Relaxed structures from a DFT study of S on N's site next to interstitial N in AlN (P63mc)

They can include metastable forms, forms that only their symmetry keeps from distorting, and reference structures, such as a clean host or a free molecule. Many lattices were held, and may come from another functional. Learned potentials proposed many of the starting structures, and made any amorphous part.

A supercell with the defect (80 Al, 80 N and 1 S atoms), relaxed in r2SCAN:
161
Lattice="-12.4285 0 0 6.2142 -5.3817 9.9579 -1.5536 13.4542 0" pbc="T T T"
Al -12.426 1.789 0.017
Al -9.313 1.779 -0.001
Al -6.223 1.806 0.026
Al -3.108 1.817 0.036
Al -7.769 4.487 0.004
Al -4.662 4.486 0.011
Al -1.553 4.488 0.003
Al -6.208 7.172 0.01
Al -3.114 7.172 0.01
Al -7.763 9.876 0.01
Al -1.556 9.875 0.009
Al -12.421 12.561 0.018
Al -9.325 12.56 0.022
N -10.873 4.392 1.761
Al -10.874 6.308 1.802
N -9.263 7.244 1.759
N -0.056 7.244 1.76
N -10.869 -0.902 1.91
N -7.768 -0.902 1.915
N -4.652 -0.886 1.88
N -1.566 -0.901 1.875
N -9.315 1.773 1.895
N -6.223 1.804 1.921
N -3.105 1.813 1.926
N 0.002 1.776 1.907
N -7.783 4.496 1.91
N -4.661 4.484 1.911
N -1.537 4.498 1.91
N -6.222 7.167 1.907
N -3.1 7.168 1.909
N -10.874 9.865 1.891
N -7.756 9.875 1.899
N -4.662 9.866 1.882
N -1.563 9.873 1.897
Al -10.871 0.885 2.493
Al -7.763 0.887 2.498
Al -4.659 0.902 2.486
Al -1.562 0.884 2.478
Al -9.323 3.568 2.483
Al -6.222 3.598 2.502
Al -3.099 3.603 2.505
Al 0.003 3.571 2.487
Al -7.807 6.298 2.498
Al -4.661 6.281 2.489
Al -1.514 6.3 2.498
Al -9.31 8.982 2.477
Al -6.21 8.967 2.481
Al -3.111 8.971 2.482
Al -0.01 8.982 2.478
Al -10.874 11.652 2.499
Al -7.751 11.669 2.476
Al -4.665 11.659 2.473
Al -1.566 11.667 2.471
S -10.873 5.81 3.882
N -9.319 -1.814 4.397
N -6.184 -1.777 4.382
N -3.121 -1.807 4.384
N -0.018 -1.775 4.375
N -7.731 0.846 4.395
N -4.657 0.907 4.394
N -1.595 0.853 4.383
N 1.556 0.859 4.397
N -9.255 3.429 4.391
N -0.066 3.433 4.394
N -6.219 3.593 4.403
N -3.1 3.601 4.404
N -7.781 6.299 4.412
N -4.66 6.278 4.383
N -1.539 6.303 4.412
N -9.27 9.036 4.371
N -6.207 8.961 4.385
N -3.114 8.97 4.388
N -0.051 9.039 4.373
Al -7.754 -0.935 4.97
Al -4.65 -0.881 4.98
Al -1.576 -0.919 4.968
Al 1.552 -0.93 4.98
Al -9.28 1.681 4.989
Al -0.042 1.681 4.982
Al -6.21 1.791 4.981
Al -3.109 1.8 4.976
Al -7.791 4.48 4.982
Al -4.661 4.492 4.972
Al -1.529 4.485 4.984
Al -6.198 7.171 4.983
Al -3.123 7.176 4.983
Al 1.555 9.839 4.986
Al -7.73 9.903 4.969
Al -4.665 9.857 4.974
Al -1.587 9.91 4.977
Al 1.554 4.037 5.067
N 1.552 6.82 5.212
Al -9.155 7.351 5.163
Al -0.167 7.355 5.165
N -6.197 -3.57 6.871
N -3.107 -3.595 6.871
N -0.016 -3.559 6.883
N 3.107 -3.596 6.895
N -7.77 -0.91 6.866
N -4.653 -0.883 6.898
N -1.556 -0.9 6.863
N 1.551 -0.906 6.883
N -6.211 1.792 6.897
N -3.108 1.798 6.894
N 0 1.773 6.877
N 3.107 1.773 6.882
N 1.554 4.42 6.881
N -7.779 4.494 6.879
N -4.661 4.497 6.863
N -1.541 4.498 6.88
N -6.195 7.176 6.881
N -3.125 7.178 6.881
N -9.187 7.255 7.041
N -0.135 7.26 7.043
Al 1.553 6.332 7.25
Al -6.218 -1.793 7.449
Al -3.092 -1.809 7.445
Al -6.216 3.61 7.436
Al -3.105 3.613 7.436
Al -0.009 -1.782 7.479
Al 3.106 -1.797 7.473
Al -7.776 0.877 7.452
Al -4.657 0.904 7.482
Al -1.547 0.882 7.451
Al 1.553 0.885 7.478
Al -0.014 3.573 7.49
Al 3.122 3.573 7.491
Al -7.72 6.278 7.53
Al -4.66 6.285 7.475
Al -1.601 6.281 7.532
Al -6.213 8.968 7.469
Al -3.106 8.969 7.472
Al -0.024 9.026 7.543
Al 3.129 9.022 7.538
N -6.238 -1.81 9.335
N -3.078 -1.817 9.332
N -1.529 0.885 9.335
N 4.636 0.885 9.335
N -6.217 3.63 9.32
N -3.103 3.631 9.32
N 1.551 6.277 9.289
N -4.661 -4.483 9.37
N -1.545 -4.488 9.373
N 4.654 -4.453 9.417
N 1.553 -4.444 9.422
N -0.003 -1.785 9.38
N 3.107 -1.781 9.376
N 1.553 0.896 9.377
N -0.007 3.58 9.376
N 3.114 3.581 9.377
N -7.747 6.276 9.41
N -4.659 6.29 9.373
N -1.572 6.276 9.412
N -4.658 0.902 9.454
Al -4.657 -0.988 9.857
Al -6.293 1.854 9.853
Al -3.026 1.856 9.853
Al -4.66 4.497 9.947
Al 1.553 4.509 9.927
Al 0.016 7.178 9.914
Al 3.089 7.171 9.911
